Relaxed crystal structures

SrAg2GeS4 (I-42m), relaxed in r2SCAN:
{"group": "I-42m", "cell": {"a": 6.848, "c": 7.686}, "sites": [["Ag", "4d", 0, 0.5, 0.25], ["Sr", "2b", 0, 0, 0.5], ["Ge", "2a", 0, 0, 0], ["S", "8i", 0.1891, 0.1891, 0.1629]]}
